Relaxed point defects in BaLu2O4 (Pnma)

Each is one defect in a periodic cell, named by the atoms that it adds and removes. Nearby atoms may have rearranged, and its site needn't be the most stable one. Unless it was free, the lattice is the bulk crystal's, which may come from another functional.

Lu in place of one Ba atom (Ba11Lu25O48, charge +1), loosely relaxed in r2SCAN:
84
Lattice="0 -10.1355 0 -10.2987 0 0 0 0 -11.9304" pbc="T T T"
O -9.068 -7.715 -11.675
O -9.106 -4.223 -11.729
O -9.068 -0.731 -11.676
Lu -7.621 -9.291 -11.091
O -6.018 -7.743 -11.054
O -6.017 -0.703 -11.055
O -5.872 -4.222 -11.045
Lu -0.785 -4.223 -10.659
Lu -4.378 -9.29 -10.597
Lu -0.79 -7.608 -10.63
Lu -4.409 -5.895 -10.6
Lu -4.41 -2.549 -10.6
Lu -0.79 -0.837 -10.63
O -3.011 -4.222 -10.157
O -2.999 -7.586 -10.138
Ba -7.769 -5.949 -10.073
Ba -7.769 -2.496 -10.073
O -2.998 -0.859 -10.138
O -0.223 -9.291 -9.341
O -0.196 -5.908 -9.348
O -0.196 -2.537 -9.348
O -5.243 -9.291 -8.553
O -5.347 -5.913 -8.588
O -5.347 -2.533 -8.588
Ba -2.575 -9.289 -7.76
O -8.13 -7.562 -7.768
Ba -2.607 -5.912 -7.767
O -8.139 -4.223 -7.8
Ba -2.607 -2.535 -7.767
O -8.131 -0.884 -7.767
Lu -9.474 -9.29 -7.39
Lu -5.948 -7.621 -7.305
Lu -9.555 -5.908 -7.275
Lu -5.96 -4.223 -7.254
Lu -9.555 -2.538 -7.275
Lu -5.949 -0.824 -7.305
O -0.712 -7.588 -6.869
O -0.712 -0.857 -6.869
O -0.731 -4.223 -6.838
O -3.97 -7.59 -6.176
O -3.981 -4.223 -6.171
O -3.97 -0.855 -6.176
O -6.31 -9.291 -5.789
O -6.311 -5.912 -5.771
O -6.311 -2.534 -5.772
O -9.575 -9.291 -5.121
O -9.576 -5.909 -5.08
O -9.577 -2.537 -5.081
Lu -4.331 -9.29 -4.72
Lu -0.75 -7.604 -4.691
Lu -4.343 -5.907 -4.692
Lu -4.343 -2.539 -4.691
Lu -0.75 -0.842 -4.691
Lu -0.745 -4.223 -4.643
Ba -7.69 -7.595 -4.243
Ba -7.676 -4.222 -4.175
Ba -7.69 -0.852 -4.244
O -2.147 -9.291 -4.125
O -2.156 -5.911 -4.118
O -2.157 -2.535 -4.118
O -4.984 -7.621 -3.393
O -4.985 -0.824 -3.393
O -4.938 -4.223 -3.344
O -10.092 -7.577 -2.617
O -10.072 -4.223 -2.577
O -10.091 -0.868 -2.617
O -7.292 -5.929 -1.85
O -7.292 -2.516 -1.85
Ba -2.533 -7.585 -1.818
Ba -2.538 -4.222 -1.787
Ba -2.533 -0.861 -1.818
Lu -9.64 -9.291 -1.402
O -7.337 -9.291 -1.396
Lu -5.835 -7.567 -1.369
Lu -5.835 -0.879 -1.369
Lu -9.464 -5.901 -1.291
Lu -5.922 -4.223 -1.305
Lu -9.464 -2.545 -1.292
O -4.404 -9.29 -0.896
O -4.451 -5.931 -0.856
O -4.451 -2.514 -0.856
O -1.173 -9.29 -0.244
O -1.118 -5.934 -0.219
O -1.118 -2.511 -0.219
